Relaxed structures: P3121 GeO2(10-10) on R-3 ZnSnF6(01-12)

1 cell of GeO2(10-10) on 1 of ZnSnF6(01-12), with [1-210] along [2-1-10]; the film is strained by +1.5% and −2.9% in the plane and +1.2% along its normal. The learned potential PET-MAD placed the film on the substrate, for up to three pairs of terminations. DFT then relaxed up to 6 Å on each side of the interface, with the rest of the substrate held and the rest of the film rigid, and the same atoms of each slab alone.

The interface (30 F, 15 Ge, 30 O, 5 Sn and 5 Zn atoms), relaxed in r2SCAN+rVV10:
85
Lattice="5 0 0 0 5.4848 0 0 0 56" pbc="T T F"
F 3.209 4.758 7.523
F 0.847 0.159 8.831
F 1.49 2.898 8.774
Sn 2.477 4.571 9.266
Zn 0.012 1.805 9.467
F 4.037 3.456 9.848
F 3.369 0.788 9.86
F 1.826 4.374 11.139
F 0.788 1.616 11.282
F 3.407 2.421 12.52
F 4.126 5.192 12.515
Sn 0 1.39 13.071
Zn 2.5 4.132 13.071
F 1.609 0.372 13.613
F 0.87 3.082 13.618
F 4.261 1.165 14.894
F 3.239 3.894 14.931
F 1.63 1.977 16.206
F 0.891 4.687 16.212
Zn 0 0.927 16.753
Sn 2.5 3.669 16.753
F 4.109 2.651 17.295
F 3.37 5.361 17.3
F 0.739 0.689 18.613
F 1.761 3.444 18.576
F 3.391 1.481 19.893
F 4.13 4.256 19.888
Zn 2.487 3.209 20.375
Sn 4.993 0.459 20.459
F 0.883 2.149 20.98
F 1.615 4.927 20.953
F 3.279 3.015 22.186
F 4.358 0.236 22.312
F 1.617 1.097 23.603
F 0.871 3.789 23.668
Sn 2.524 2.785 23.961
Zn 0.041 0.031 24.407
F 4.114 1.823 24.534
F 3.287 4.463 24.632
F 1.977 2.495 25.951
O 0.438 0.132 26.266
O 4.473 3.061 27.124
Ge 2.844 2.747 27.532
Ge 0.345 4.559 27.57
O 1.93 4.039 28.178
O 2.539 1.239 28.301
O 4.657 4.972 29.14
Ge 3.566 0.731 29.628
O 4.505 2.155 30.026
O 2.531 0.254 30.938
O 1.861 3.026 31.353
Ge 0.196 2.575 31.562
Ge 2.699 4.398 32.04
O 4.359 3.927 32.272
O 4.996 1.211 32.633
O 2.066 4.872 33.59
Ge 1.026 0.744 33.956
O 2.061 2.106 34.319
O 4.999 0.273 35.28
O 4.358 3.042 35.643
Ge 2.698 2.572 35.871
Ge 0.199 4.398 36.359
O 1.859 3.927 36.59
O 2.496 1.211 36.951
O 4.566 4.872 37.909
Ge 3.526 0.744 38.275
O 4.561 2.106 38.638
O 2.499 0.273 39.598
O 1.858 3.042 39.961
Ge 0.198 2.572 40.19
Ge 2.699 4.398 40.677
O 4.359 3.927 40.909
O 4.996 1.211 41.27
O 2.063 4.871 42.227
Ge 1.016 0.731 42.592
O 1.997 2.12 43.01
O 4.965 0.253 43.894
O 4.281 3.013 44.462
Ge 2.602 2.559 44.578
Ge 0.119 4.432 45.036
O 1.758 3.908 45.295
O 2.487 1.136 45.593
O 4.533 4.965 46.592
Ge 3.458 0.779 47.016
O 3.356 1.553 48.431

The strained slab of P3121 GeO2(10-10) alone (15 Ge and 30 O atoms), relaxed in r2SCAN+rVV10:
45
Lattice="5 0 0 0 5.4848 0 0 0 35.84" pbc="T T F"
O 4 3.453 7.118
O 1.608 4.455 8.003
Ge 4.918 4.686 7.989
O 4.368 0.811 8.098
Ge 2.803 3.257 8.42
O 2.178 1.798 9.034
O 3.881 4.319 9.516
Ge 3.457 0.763 9.787
O 4.65 1.919 10.359
O 2.53 0.273 11.229
O 1.857 3.073 11.613
Ge 0.21 2.557 11.862
Ge 2.727 4.404 12.342
O 4.387 3.933 12.574
O 0.024 1.218 12.935
O 2.094 4.878 13.893
Ge 1.054 0.75 14.258
O 2.09 2.112 14.622
O 0.027 0.28 15.582
O 4.386 3.048 15.945
Ge 2.726 2.578 16.174
Ge 0.227 4.404 16.661
O 1.887 3.933 16.893
O 2.524 1.218 17.254
O 4.594 4.878 18.211
Ge 3.554 0.75 18.577
O 4.59 2.112 18.94
O 2.527 0.28 19.901
O 1.886 3.048 20.264
Ge 0.226 2.578 20.492
Ge 2.727 4.404 20.98
O 4.387 3.933 21.211
O 0.024 1.218 21.572
O 2.091 4.877 22.529
Ge 1.044 0.737 22.895
O 2.025 2.126 23.312
O 4.994 0.259 24.197
O 4.309 3.019 24.764
Ge 2.63 2.566 24.881
Ge 0.147 4.439 25.338
O 1.787 3.914 25.598
O 2.515 1.142 25.896
O 4.561 4.971 26.895
Ge 3.486 0.785 27.318
O 3.384 1.559 28.733

The interface (30 F, 15 Ge, 30 O, 5 Sn and 5 Zn atoms), relaxed in r2SCAN+rVV10:
85
Lattice="5 0 0 0 5.4848 0 0 0 53.76" pbc="T T F"
F 3.209 4.758 6.914
F 0.847 0.159 8.222
F 1.49 2.898 8.165
Sn 2.477 4.571 8.657
Zn 0.012 1.805 8.858
F 4.037 3.456 9.239
F 3.369 0.788 9.252
F 1.826 4.374 10.531
F 0.788 1.616 10.673
F 3.407 2.421 11.912
F 4.126 5.192 11.906
Sn 0 1.39 12.463
Zn 2.5 4.132 12.463
F 1.609 0.372 13.004
F 0.87 3.082 13.009
F 4.261 1.165 14.285
F 3.239 3.894 14.322
F 1.63 1.977 15.597
F 0.891 4.687 15.603
Zn 0 0.927 16.144
Sn 2.5 3.669 16.144
F 4.109 2.651 16.686
F 3.37 5.361 16.691
F 0.739 0.689 18.004
F 1.761 3.444 17.967
F 3.391 1.481 19.285
F 4.13 4.256 19.279
Sn 4.994 0.46 19.834
Zn 2.489 3.207 19.79
F 0.869 2.15 20.36
F 1.604 4.927 20.352
F 3.244 3.004 21.625
F 4.318 0.235 21.682
F 1.623 1.082 22.944
F 0.833 3.727 22.988
Sn 2.486 2.768 23.417
Zn 4.983 5.464 23.613
F 4.087 1.806 23.985
F 3.249 4.452 24.032
F 1.851 2.45 25.37
O 0.518 5.418 25.448
Ge 0.809 1.299 26.37
O 4.584 2.466 26.764
O 1.837 0.973 27.75
O 2.446 3.648 28.071
Ge 4.096 3.137 28.288
Ge 1.624 5.027 28.74
O 4.937 4.589 28.791
O 4.29 1.897 29.502
O 2.211 5.467 30.32
Ge 3.188 1.374 30.74
O 2.124 2.708 31.113
O 4.191 0.877 32.071
O 4.831 3.646 32.434
Ge 1.492 3.175 32.663
Ge 3.991 5.002 33.15
O 2.331 4.531 33.382
O 1.693 1.815 33.743
O 4.624 5.476 34.7
Ge 0.663 1.348 35.066
O 4.628 2.71 35.429
O 1.691 0.877 36.39
O 2.331 3.646 36.753
Ge 3.992 3.175 36.981
Ge 1.491 5.002 37.469
O 4.831 4.531 37.7
O 4.194 1.815 38.061
O 2.124 5.476 39.019
Ge 3.163 1.348 39.385
O 2.128 2.71 39.748
O 4.191 0.877 40.708
O 4.831 3.646 41.071
Ge 1.492 3.175 41.3
Ge 3.99 5.024 41.788
O 2.341 4.506 42.045
O 1.731 1.755 42.309
O 4.527 0.153 43.322
Ge 0.885 1.179 43.723
O 0.47 2.719 44.54
O 1.795 0.166 44.793
O 3.052 3.347 45.362
Ge 1.51 4.064 45.438
Ge 4.36 2.535 46.204
O 4.275 0.969 46.675
O 0.468 3.81 46.803

The strained slab of P3121 GeO2(10-10) alone (15 Ge and 30 O atoms), relaxed in r2SCAN+rVV10:
45
Lattice="5 0 0 0 5.4848 0 0 0 33.6" pbc="T T F"
O 4.453 2.716 6.813
O 3.858 5.458 6.844
Ge 4.616 1.262 7.739
Ge 3.765 3.983 7.776
O 1.263 0.827 8.099
O 2.126 3.65 8.227
Ge 1.294 4.878 9.136
O 3.89 1.655 9.291
O 4.648 4.321 9.285
O 2 5.368 10.638
Ge 3.072 1.275 10.763
O 2.091 2.675 11.104
O 4.172 0.878 12.062
O 4.813 3.646 12.426
Ge 1.474 3.176 12.654
Ge 3.972 5.002 13.142
O 2.312 4.531 13.373
O 1.675 1.815 13.734
O 4.606 5.476 14.692
Ge 0.645 1.348 15.057
O 4.61 2.71 15.421
O 1.672 0.878 16.381
O 2.313 3.646 16.744
Ge 3.974 3.176 16.973
Ge 1.472 5.002 17.46
O 4.812 4.531 17.692
O 4.175 1.815 18.053
O 2.106 5.476 19.01
Ge 3.145 1.348 19.376
O 2.11 2.71 19.739
O 4.172 0.878 20.7
O 4.813 3.646 21.063
Ge 1.474 3.176 21.291
Ge 3.971 5.024 21.779
O 2.323 4.506 22.037
O 1.713 1.755 22.301
O 4.508 0.153 23.314
Ge 0.866 1.179 23.714
O 0.452 2.719 24.532
O 1.776 0.166 24.784
O 3.034 3.347 25.353
Ge 1.492 4.064 25.43
Ge 4.341 2.535 26.195
O 4.257 0.969 26.667
O 0.45 3.81 26.794
